Relaxed surfaces of ThPd2Ge2 (I4/mmm)

Miller indices refer to the conventional cell with roughly a = 4.3 Å, c = 10.3 Å. A slab's termination, or an adsorbate's site, needn't be the most stable one. Unless it was free, the lattice is the bulk crystal's, which may come from another functional.

A (103) slab (6 Ge, 6 Pd and 3 Th atoms), relaxed in RPBE:
15
Lattice="4.3635 0 0 -2.1818 8.3331 0 0 0 22.3717" pbc="T T F"
Ge 0 7.193 8.02
Pd 2.182 1.472 8.301
Ge 0 2.674 8.5
Th 2.182 4.987 8.719
Pd 2.182 8.115 9.044
Pd -0.001 6.543 10.528
Ge 0.001 3.89 10.81
Th 2.182 1.478 11.186
Ge 2.181 7.4 11.562
Pd 2.183 4.747 11.843
Pd 0 3.175 13.328
Th 0 6.303 13.653
Ge 0 0.283 13.871
Pd 2.182 1.485 14.071
Ge 2.182 4.097 14.352

A (103) slab with H added as an adsorbate (12 Ge, 1 H, 12 Pd and 6 Th atoms), relaxed in RPBE with the first 16 atoms held:
31
Lattice="2.1818 8.3331 0 -8.7271 0 0 0 0 22.3717" pbc="T T F"
Ge -4.364 7.193 6.77
Ge 0 7.193 6.77
Pd -6.545 1.472 7.051
Pd -2.182 1.472 7.051
Ge -4.363 2.674 7.25
Ge 0 2.674 7.25
Th -6.545 4.987 7.469
Th -2.182 4.987 7.469
Pd -6.545 8.115 7.794
Pd -2.182 8.115 7.794
Pd -4.364 6.543 9.278
Pd -0.001 6.543 9.278
Ge -4.363 3.89 9.56
Ge 0.001 3.89 9.56
Th -6.545 1.478 9.936
Th -2.182 1.478 9.936
Ge -6.544 7.386 10.284
Ge -2.179 7.396 10.327
Pd -6.543 4.738 10.572
Pd -2.177 4.779 10.567
Pd -4.373 3.182 12.073
Pd 0.003 3.153 12.107
Th -4.407 6.33 12.418
Th 0.051 6.341 12.427
Ge -0.031 0.424 12.475
Ge -4.331 0.24 12.646
Pd -2.223 1.53 12.835
Pd -6.509 1.385 12.858
Ge -6.552 3.991 13.04
Ge -2.176 4.153 13.075
H -6.546 5.846 13.515

A (103) slab with H added as an adsorbate (12 Ge, 1 H, 12 Pd and 6 Th atoms), relaxed in RPBE with the first 16 atoms held:
31
Lattice="2.1818 8.3331 0 -8.7271 0 0 0 0 22.3717" pbc="T T F"
Ge -4.364 7.193 6.77
Ge 0 7.193 6.77
Pd -6.545 1.472 7.051
Pd -2.182 1.472 7.051
Ge -4.363 2.674 7.25
Ge 0 2.674 7.25
Th -6.545 4.987 7.469
Th -2.182 4.987 7.469
Pd -6.545 8.115 7.794
Pd -2.182 8.115 7.794
Pd -4.364 6.543 9.278
Pd -0.001 6.543 9.278
Ge -4.363 3.89 9.56
Ge 0.001 3.89 9.56
Th -6.545 1.478 9.936
Th -2.182 1.478 9.936
Ge -6.541 7.396 10.262
Ge -2.179 7.388 10.354
Pd -6.539 4.754 10.578
Pd -2.183 4.764 10.562
Pd -4.363 3.143 12.042
Pd -0.01 3.152 12.104
Ge -0.027 0.518 12.384
Th -4.458 6.301 12.441
Th 0.103 6.341 12.447
Ge -4.337 0.19 12.703
Pd -6.492 1.385 12.835
Pd -2.241 1.512 12.853
Ge -6.551 3.941 13.038
Ge -2.175 4.15 13.072
H -6.539 6.536 13.4

A (103) slab with CO added as an adsorbate (1 C, 12 Ge, 1 O, 12 Pd and 6 Th atoms), relaxed in RPBE with the first 16 atoms held:
32
Lattice="2.1818 8.3331 0 -8.7271 0 0 0 0 22.3717" pbc="T T F"
Ge -4.364 7.193 6.77
Ge 0 7.193 6.77
Pd -6.545 1.472 7.051
Pd -2.182 1.472 7.051
Ge -4.363 2.674 7.25
Ge 0 2.674 7.25
Th -6.545 4.987 7.469
Th -2.182 4.987 7.469
Pd -6.545 8.115 7.794
Pd -2.182 8.115 7.794
Pd -4.364 6.543 9.278
Pd -0.001 6.543 9.278
Ge -4.363 3.89 9.56
Ge 0.001 3.89 9.56
Th -6.545 1.478 9.936
Th -2.182 1.478 9.936
Ge -6.542 7.363 10.325
Ge -2.183 7.36 10.254
Pd -2.177 4.706 10.534
Pd -6.544 4.745 10.588
Pd 0.021 3.18 12.057
Pd -4.35 3.251 12.103
Ge -4.364 0.523 12.332
Ge 0.027 0.35 12.538
Th -4.296 6.381 12.568
Th -0.161 6.38 12.587
Pd -6.543 1.566 12.825
Pd -2.153 1.472 12.856
Ge -2.137 4.047 13.031
Ge -6.552 4.171 13.098
C -2.082 6.675 14.013
O -3.121 6.787 14.699

A (103) slab with CO added as an adsorbate (1 C, 12 Ge, 1 O, 12 Pd and 6 Th atoms), relaxed in RPBE with the first 16 atoms held:
32
Lattice="2.1818 8.3331 0 -8.7271 0 0 0 0 22.3717" pbc="T T F"
Ge -4.364 7.193 6.77
Ge 0 7.193 6.77
Pd -6.545 1.472 7.051
Pd -2.182 1.472 7.051
Ge -4.363 2.674 7.25
Ge 0 2.674 7.25
Th -6.545 4.987 7.469
Th -2.182 4.987 7.469
Pd -6.545 8.115 7.794
Pd -2.182 8.115 7.794
Pd -4.364 6.543 9.278
Pd -0.001 6.543 9.278
Ge -4.363 3.89 9.56
Ge 0.001 3.89 9.56
Th -6.545 1.478 9.936
Th -2.182 1.478 9.936
Ge -6.547 7.372 10.293
Ge -2.172 7.391 10.317
Pd -6.541 4.723 10.589
Pd -2.185 4.746 10.587
Pd -4.372 3.212 12.082
Pd 0 3.194 12.084
Th -4.361 6.333 12.407
Ge -0.001 0.398 12.485
Th 0.05 6.338 12.513
Ge -4.362 0.312 12.593
Pd -6.528 1.512 12.836
Pd -2.204 1.534 12.822
Ge -6.547 4.131 13.108
Ge -2.183 4.14 13.1
C 1.075 7.01 14.805
O 1.498 7.277 15.849

A (103) slab (12 Ge, 12 Pd and 6 Th atoms), relaxed in RPBE with the first 16 atoms held:
30
Lattice="2.1818 8.3331 0 -8.7271 0 0 0 0 22.3717" pbc="T T F"
Ge -4.364 7.193 6.77
Ge 0 7.193 6.77
Pd -6.545 1.472 7.051
Pd -2.182 1.472 7.051
Ge -4.363 2.674 7.25
Ge 0 2.674 7.25
Th -6.545 4.987 7.469
Th -2.182 4.987 7.469
Pd -6.545 8.115 7.794
Pd -2.182 8.115 7.794
Pd -4.364 6.543 9.278
Pd -0.001 6.543 9.278
Ge -4.363 3.89 9.56
Ge 0.001 3.89 9.56
Th -6.545 1.478 9.936
Th -2.182 1.478 9.936
Ge -6.543 7.406 10.315
Ge -2.18 7.396 10.307
Pd -6.541 4.763 10.582
Pd -2.177 4.756 10.59
Pd -4.368 3.171 12.072
Pd 0 3.184 12.075
Th -4.363 6.313 12.406
Th 0.001 6.307 12.406
Ge -4.364 0.313 12.595
Ge -0.002 0.284 12.636
Pd -6.554 1.492 12.819
Pd -2.176 1.494 12.819
Ge -6.542 4.114 13.092
Ge -2.19 4.114 13.095
